Relaxed structures from a DFT study of an O vacancy in a stack of amorphous Ta2O5 between TiN(001) electrodes with 5.2 more O per nm²

They can include metastable forms and reference structures, such as a clean host or a free molecule. Learned potentials proposed many of the starting structures, and made any amorphous part.

A periodic cell (N65O111Ta40Ti65, net moment 1 μB), relaxed in HSE06:
281
Lattice="10.79 0 0 0 10.79 0 -1.1909 1.031 29.9205" pbc="T T T"
Ti 8.002 9.667 0.045
Ti 9.682 1.39 0.074
Ti 7.146 2.912 0.126
Ti 0.667 3.831 0.116
Ti 6.393 7.193 0.101
Ti 10.477 7.917 0.071
N 2.653 4.239 0.234
Ti 1.368 10.439 0.156
N 7.6 0.901 0.319
N 1.007 1.758 0.316
N 5.105 2.55 0.281
N 9.265 3.37 0.324
N 6.811 5.04 0.298
N 0.133 5.905 0.269
N 4.272 6.755 0.271
N 8.438 7.533 0.262
N 1.836 8.418 0.306
N 5.98 9.242 0.294
N 10.115 10.042 0.307
N 3.462 0.122 0.411
Ti 5.557 0.496 0.427
N 5.545 0.508 2.333
N 9.697 1.332 2.321
N 7.195 2.984 2.303
N 0.566 3.833 2.289
Ti 2.643 4.214 2.332
N 4.706 4.657 2.283
Ti 6.801 5.099 2.317
N 8.863 5.477 2.308
Ti 0.122 5.914 2.333
N 2.22 6.313 2.305
Ti 4.306 6.685 2.318
N 6.366 7.131 2.269
Ti 8.421 7.527 2.338
N 10.519 7.964 2.291
N 3.885 8.804 2.32
N 8.034 9.626 2.319
N 1.379 10.458 2.29
Ti 3.374 0.123 2.407
Ti 7.693 0.911 2.414
Ti 0.978 1.734 2.359
N 3.052 2.181 2.362
Ti 5.084 2.667 2.387
Ti 9.275 3.43 2.35
Ti 1.856 8.404 2.351
Ti 5.93 9.135 2.39
Ti 10.149 10.034 2.354
Ti 5.581 0.483 4.423
Ti 9.642 1.359 4.445
N 0.972 1.755 4.441
N 5.124 2.579 4.448
N 9.269 3.411 4.446
Ti 0.575 3.883 4.436
N 2.643 4.245 4.41
Ti 4.685 4.665 4.437
Ti 8.897 5.457 4.436
N 0.135 5.892 4.414
Ti 2.176 6.308 4.448
N 4.292 6.73 4.43
Ti 6.392 7.165 4.404
N 8.444 7.551 4.439
Ti 10.502 7.908 4.442
N 1.795 8.377 4.423
Ti 8.015 9.67 4.445
N 10.09 10.046 4.443
Ti 1.377 10.432 4.415
N 7.617 0.921 4.468
Ti 3.08 2.176 4.507
Ti 7.174 2.959 4.45
N 6.781 5.062 4.453
Ti 3.893 8.786 4.456
N 5.962 9.207 4.452
N 3.468 10.865 4.456
Ti 7.645 0.909 6.528
Ti 0.922 1.682 6.511
Ti 5.176 2.618 6.53
N 0.551 3.826 6.548
Ti 2.644 4.22 6.498
Ti 0.089 5.902 6.489
Ti 4.362 6.661 6.51
Ti 1.822 8.434 6.484
Ti 5.927 9.19 6.531
Ti 10.133 10.063 6.52
Ti 3.42 10.893 6.518
N 5.549 0.5 6.554
N 9.673 1.337 6.602
N 3.051 2.164 6.59
N 7.206 2.997 6.618
Ti 9.233 3.433 6.557
N 4.716 4.64 6.595
Ti 6.795 5.095 6.587
N 8.849 5.488 6.567
N 2.22 6.3 6.572
N 6.358 7.134 6.581
Ti 8.374 7.522 6.555
N 10.506 7.971 6.553
N 3.874 8.782 6.556
N 8.025 9.63 6.592
N 1.379 10.452 6.567
N 1.01 1.722 8.541
Ti 3.053 2.154 8.543
N 2.635 4.221 8.537
N 1.78 8.37 8.521
N 5.93 9.2 8.535
N 5.131 2.558 8.61
N 9.276 3.446 8.57
N 0.13 5.899 8.563
N 4.293 6.694 8.597
N 8.409 7.544 8.577
N 10.096 10.07 8.593
N 3.438 10.887 8.561
N 7.621 0.919 8.659
Ti 0.572 3.87 8.697
N 6.772 5.091 8.664
Ti 2.214 6.287 8.733
Ti -0.225 7.959 8.658
Ti 3.836 8.732 8.67
Ti 7.22 2.981 8.849
Ti 8.029 9.66 8.83
Ti 5.543 0.476 8.894
Ti 9.687 1.341 8.875
Ti 4.64 4.597 8.939
Ti 6.309 7.156 8.947
Ti 1.362 10.467 8.867
Ti 8.875 5.541 9.043
O 0.647 3.736 10.478
O -0.262 7.979 10.487
O 3.651 8.847 10.471
O 1.639 10.458 10.616
O 5.223 11.043 10.616
O 9.985 1.532 10.673
O 7.481 3.13 10.691
O 4.343 4.223 10.7
O 2.283 6.18 10.693
O 6.179 7.43 10.708
O 7.771 9.552 10.673
O 9.026 5.823 10.779
O 3.214 1.707 11.227
Ta 3.444 10.467 11.367
Ta 0.182 2.582 11.901
Ta 9.894 7.227 12.014
Ta 6.754 8.757 12.03
Ta 3.925 3.146 12.253
Ta 2.203 5.726 12.437
O 5.724 2.757 12.544
Ta 7.543 3.373 12.535
O 9.544 3.456 12.649
O 1.956 3.741 12.594
O 4.835 9.51 12.562
O 8.162 7.692 12.701
O 0.344 5.999 12.779
O 0.703 1.055 12.905
O -0.088 8.72 12.903
O 4.04 5.03 13.233
O 2.591 9.958 13.171
O 6.997 5.023 13.28
O 2.697 7.303 13.343
O 7.089 10.213 13.29
O 5.561 7.507 13.524
O 7.808 2.053 13.881
Ta 0.597 10.177 13.902
O 3.746 2.108 14.022
Ta 3.926 8.584 14.001
O 9.495 10.526 14.287
Ta 5.673 5.76 14.46
Ta 7.809 11.16 14.716
O 1.141 8.742 15.247
O 5.435 4.068 15.454
O 4.2 6.897 15.506
O 4.229 9.662 15.519
O 0.787 11.239 15.516
O 5.92 1.058 15.667
Ta 4.443 2.462 15.655
O 6.908 6.444 15.741
O 7.094 9.659 15.924
O 9.504 7.901 16.067
O 2.918 3.44 16.224
O 0.881 5.86 16.377
O 8.85 1.063 16.478
O 0.312 3.009 16.703
Ta 0.64 7.675 16.705
Ta 7.779 8.031 16.716
Ta -0.001 1.248 16.986
Ta 5.31 10.372 17.017
O 4.084 1.282 17.289
Ta 1.694 4.343 17.371
Ta 4.084 7.036 17.434
O 5.605 8.386 17.433
O 2.429 7.983 17.468
O 7.542 3.256 17.597
O 2.993 5.54 17.977
O 5.431 5.72 18.015
O 8.266 6.474 18.048
O 1.439 11.265 18.064
Ta 7.107 5.018 18.189
O 6.636 11.147 18.198
O 8.279 8.943 18.258
Ta 8.04 1.585 18.385
O -0.062 7.91 18.491
O 4.01 10.074 18.564
O 9.853 1.204 18.722
O 2.357 2.901 18.768
O 0.494 4.521 18.906
Ta 2.919 1.007 19.073
Ta 9.177 7.868 19.649
O 7.202 4.794 19.945
O 7.964 2.254 20.119
Ta 3.53 8.821 20.101
O 4.512 1.262 20.297
Ta 1.106 3.512 20.36
O 7.237 7.876 20.431
O 2.324 10.242 20.508
O 1.77 1.678 20.727
O 9.141 6.321 20.696
O 3.015 7.167 20.716
O 2.348 4.603 21.082
O 9.42 9.083 21.058
O 7.05 10.617 21.062
O -0.561 3.36 21.239
O 5.4 5.858 21.413
O 4.697 9.313 21.384
Ta 7.268 6.239 21.505
Ta 5.548 0.801 21.806
Ta 8.402 3.017 21.877
Ta 3.598 5.771 22.099
Ta 7.803 9.269 22.142
O 6.573 2.248 22.258
Ta 2.023 11.39 22.433
O 7.954 4.688 22.513
O 7.4 7.516 22.92
O 4.035 1.139 22.991
O 4.031 4.231 23.105
O 0.39 11.026 23.111
O 1.92 6.038 23.19
O 4.248 7.256 23.235
O 9.076 2.093 23.333
O 1.917 2.318 23.266
O 2.76 9.763 23.295
O 6.019 10.035 23.27
O 8.732 10.128 23.467
Ta 4.424 9.029 23.661
Ta 3.365 2.903 24.381
Ta 9.689 11.493 24.517
Ta 1.413 5.94 24.935
O 0.52 7.64 25.062
O 2.421 4.211 25.245
O 5.166 3.084 25.314
O -0.21 5.084 25.464
O 4.561 8.693 25.501
O 0.323 1.377 25.595
O 3.03 1.463 25.718
O 8.384 1.247 25.843
O 7.898 4.289 25.916
O 9.593 10.012 25.94
O 5.541 5.952 26.035
O 2.707 6.78 26.019
Ta 6.117 4.197 26.4
O 9.265 7.227 26.439
O 1.344 9.85 26.355
Ta -0.036 8.575 26.601
Ta 9.208 5.443 26.755
Ta 4.363 7.207 26.772
Ta 1.701 11.674 26.889
Ta 8.832 11.188 27.512
O 1.931 2.526 28.088
O 7.7 6.024 28.096
O 0.834 7.648 28.087
O 8.582 2.197 28.247
O 5.877 3.759 28.154
O -0.595 4.85 28.205
O 3.728 5.907 28.161
O 5.06 8.202 28.188
O 9.414 9.26 28.201
O 2.744 10.561 28.232
O 7.113 10.717 28.165
O -0.027 11.482 28.172
Ti 1.902 3.067 29.757
Ti 7.65 6.389 29.8
Ti 3.501 5.697 29.888
Ti 1.037 7.44 29.863
Ti 2.721 9.948 29.872

A periodic cell (N65O112Ta40Ti65), relaxed in HSE06:
282
Lattice="10.79 0 0 0 10.79 0 -1.1909 1.031 29.9205" pbc="T T T"
Ti 7.975 9.657 0.043
Ti 9.652 1.376 0.078
Ti 7.117 2.906 0.139
Ti 0.636 3.815 0.136
Ti 6.363 7.18 0.129
Ti 10.439 7.922 0.068
Ti 1.325 10.434 0.147
N 7.569 0.892 0.34
N 0.973 1.748 0.334
N 5.076 2.538 0.306
N 9.232 3.359 0.348
N 2.615 4.232 0.261
N 6.78 5.027 0.329
N 0.102 5.902 0.295
N 4.234 6.746 0.298
N 8.409 7.531 0.284
N 1.8 8.412 0.324
N 5.949 9.238 0.316
N 10.084 10.034 0.339
N 3.432 0.113 0.432
Ti 5.528 0.491 0.452
N 9.668 1.324 2.341
N 7.165 2.975 2.33
N 0.534 3.824 2.313
N 4.675 4.648 2.309
Ti 6.769 5.092 2.346
N 8.833 5.47 2.336
N 2.187 6.306 2.331
Ti 4.271 6.678 2.341
N 6.336 7.124 2.296
N 10.488 7.957 2.318
N 3.854 8.799 2.348
N 8.004 9.618 2.342
N 1.349 10.451 2.311
Ti 3.34 0.115 2.43
N 5.515 0.5 2.357
Ti 7.668 0.9 2.438
Ti 0.944 1.724 2.385
N 3.022 2.172 2.39
Ti 5.057 2.661 2.417
Ti 9.245 3.415 2.375
Ti 2.611 4.206 2.356
Ti 0.094 5.91 2.352
Ti 8.393 7.528 2.364
Ti 1.823 8.398 2.371
Ti 5.899 9.125 2.415
Ti 10.121 10.029 2.379
N 2.613 4.237 4.435
N 0.105 5.886 4.435
Ti 6.364 7.158 4.429
N 1.765 8.371 4.444
Ti 1.352 10.423 4.446
Ti 5.55 0.478 4.451
N 7.588 0.913 4.498
Ti 9.614 1.352 4.468
N 0.943 1.746 4.466
Ti 3.052 2.163 4.531
N 5.096 2.572 4.478
Ti 7.144 2.954 4.473
N 9.239 3.403 4.472
Ti 0.543 3.877 4.461
Ti 4.657 4.653 4.46
N 6.752 5.054 4.481
Ti 8.868 5.449 4.463
Ti 2.142 6.304 4.474
N 4.263 6.723 4.455
N 8.413 7.544 4.465
Ti 10.469 7.901 4.47
Ti 3.864 8.784 4.481
N 5.933 9.201 4.476
Ti 7.984 9.661 4.464
N 10.06 10.039 4.469
N 3.439 10.859 4.481
Ti 0.888 1.676 6.536
Ti 2.618 4.207 6.521
Ti 0.053 5.891 6.51
Ti 4.341 6.652 6.535
Ti 1.788 8.432 6.503
Ti 10.095 10.063 6.549
Ti 3.396 10.888 6.543
N 5.521 0.494 6.582
Ti 7.623 0.894 6.567
N 9.645 1.329 6.631
N 3.024 2.155 6.622
Ti 5.154 2.619 6.559
N 7.179 2.991 6.642
Ti 9.205 3.413 6.582
N 0.522 3.818 6.574
N 4.69 4.632 6.615
Ti 6.764 5.093 6.618
N 8.818 5.481 6.593
N 2.189 6.293 6.583
N 6.332 7.128 6.602
Ti 8.342 7.527 6.579
N 10.475 7.967 6.581
N 3.847 8.778 6.579
Ti 5.909 9.18 6.559
N 7.996 9.622 6.606
N 1.352 10.447 6.595
N 2.607 4.21 8.549
N 1.751 8.361 8.541
N 0.979 1.718 8.572
Ti 3.021 2.143 8.581
N 9.258 3.432 8.599
N 0.093 5.894 8.585
N 4.261 6.689 8.616
N 8.386 7.54 8.609
N 5.907 9.195 8.562
N 10.068 10.067 8.627
N 3.422 10.879 8.594
N 7.601 0.912 8.686
N 5.105 2.557 8.651
Ti 0.538 3.855 8.739
N 6.746 5.084 8.699
Ti 2.175 6.289 8.71
Ti -0.261 7.96 8.685
Ti 3.814 8.729 8.693
Ti 5.515 0.473 8.924
Ti 9.68 1.33 8.934
Ti 7.207 2.997 8.899
Ti 7.999 9.638 8.923
Ti 1.34 10.453 8.9
Ti 4.602 4.583 9
Ti 6.278 7.152 9.012
Ti 8.854 5.547 9.075
O 0.623 3.725 10.516
O -0.303 8.007 10.524
O 3.632 8.832 10.488
O 2.186 6.144 10.611
O 1.616 10.456 10.641
O 5.232 11.014 10.649
O 10.014 1.495 10.729
O 7.504 3.153 10.695
O 4.264 4.261 10.739
O 6.159 7.452 10.743
O 7.74 9.523 10.698
O 9.008 5.838 10.821
O 3.21 1.7 11.215
Ta 3.444 10.455 11.378
Ta 0.192 2.568 11.966
Ta 9.856 7.238 12.039
Ta 6.683 8.786 12.146
Ta 3.92 3.095 12.304
Ta 2.186 5.693 12.354
O 5.732 2.752 12.458
Ta 7.527 3.441 12.56
O 1.948 3.706 12.622
O 4.755 9.505 12.635
O 9.545 3.452 12.67
O 0.361 6.038 12.782
O 8.148 7.738 12.758
O 2.861 7.264 13.038
O -0.119 8.74 12.959
O 0.763 1.105 13.058
O 2.55 10.022 13.15
O 6.947 5.09 13.201
O 7.072 10.312 13.227
O 4.054 4.98 13.27
O 5.606 7.552 13.567
Ta 0.627 10.15 13.916
O 3.797 2.062 14.028
O 7.736 2.192 13.962
Ta 3.774 8.589 14.09
O 9.512 10.724 14.123
Ta 5.568 5.785 14.437
Ta 7.856 11.241 14.693
O 1.651 8.536 14.925
O 5.573 3.982 15.33
O 4.191 6.894 15.411
O 4.241 9.748 15.518
O 5.98 1.035 15.708
Ta 4.548 2.438 15.659
O 7.008 6.328 15.749
O 9.699 7.932 15.786
O 7.229 9.666 15.78
O 0.569 10.61 15.781
O 3.061 3.479 16.211
O 0.968 5.79 16.218
Ta 0.811 7.615 16.444
O 8.866 1.075 16.474
Ta 7.955 8.045 16.489
O 0.523 2.76 16.633
Ta 5.348 10.313 17.042
Ta 0.078 1.072 17.107
O 5.71 8.392 17.215
O 4.163 1.317 17.337
Ta 1.764 4.295 17.326
O 2.507 7.986 17.285
O 7.59 3.298 17.471
O 5.307 5.471 17.502
Ta 4.135 7.027 17.512
Ta 7.09 5.109 17.72
O 8.378 6.518 17.832
O 2.904 5.578 17.989
O 8.488 8.946 18.011
O 0.084 7.772 18.232
O 6.715 11.137 18.2
O 1.539 11.299 18.185
Ta 8.052 1.627 18.291
O 4.078 10.073 18.612
O 9.834 1.155 18.736
O 2.488 2.962 18.78
O 0.479 4.418 18.801
Ta 3.099 1.068 19.145
O 4.502 7.536 19.25
Ta 9.327 7.74 19.371
O 6.991 5.102 19.525
O 7.992 2.366 20.049
O 7.403 7.921 20.188
Ta 1.205 3.608 20.329
Ta 3.629 8.844 20.336
O 4.641 1.242 20.36
O 9.194 6.237 20.432
O 2.487 10.395 20.623
O 1.892 1.819 20.765
O 9.666 9.007 20.793
O 2.382 4.803 21.014
O -0.459 3.367 21.227
Ta 7.226 6.249 21.187
O 2.751 7.483 21.178
O 7.094 10.558 21.205
O 5.35 5.967 21.415
O 4.794 9.323 21.646
Ta 8.5 3.01 21.79
Ta 8.13 9.176 21.882
Ta 5.61 0.813 21.979
O 7.928 4.705 22.19
Ta 3.582 5.907 22.202
O 6.683 2.237 22.296
Ta 2.056 11.514 22.455
O 7.516 7.53 22.643
O 3.982 1.421 22.944
O 0.406 11.064 23.088
O 3.984 4.336 23.18
O 9.119 2.093 23.318
O 1.817 2.416 23.339
O 1.844 5.979 23.275
O 4.246 7.288 23.399
O 2.818 9.957 23.446
O 8.826 10.046 23.368
O 5.799 10.382 23.584
Ta 4.418 9.124 23.809
Ta 3.338 2.943 24.376
Ta 9.687 11.453 24.441
Ta 1.386 5.895 25.011
O 0.477 7.62 25.094
O 5.144 3.071 25.331
O 2.416 4.229 25.348
O -0.26 5.058 25.504
O 0.287 1.341 25.594
O 2.996 1.474 25.721
O 4.555 8.734 25.65
O 8.365 1.215 25.806
O 7.852 4.293 25.93
O 9.568 9.985 25.92
O 5.492 5.936 26.053
O 2.661 6.818 26.081
Ta 6.074 4.187 26.419
O 1.324 9.84 26.379
O 9.221 7.215 26.478
Ta -0.065 8.569 26.599
Ta 9.164 5.435 26.78
Ta 4.327 7.199 26.799
Ta 1.666 11.676 26.865
Ta 8.797 11.191 27.465
O 1.89 2.515 28.105
O 7.652 6.016 28.131
O 0.793 7.639 28.117
O 5.845 3.747 28.182
O -0.637 4.84 28.236
O 3.692 5.875 28.2
O 5.037 8.164 28.245
O 9.367 9.264 28.211
O 2.71 10.556 28.25
O 7.088 10.722 28.172
O -0.075 11.476 28.179
O 8.547 2.187 28.253
Ti 1.87 3.052 29.767
Ti 7.615 6.382 29.826
Ti 3.473 5.681 29.914
Ti 1.006 7.436 29.874
Ti 2.692 9.952 29.876
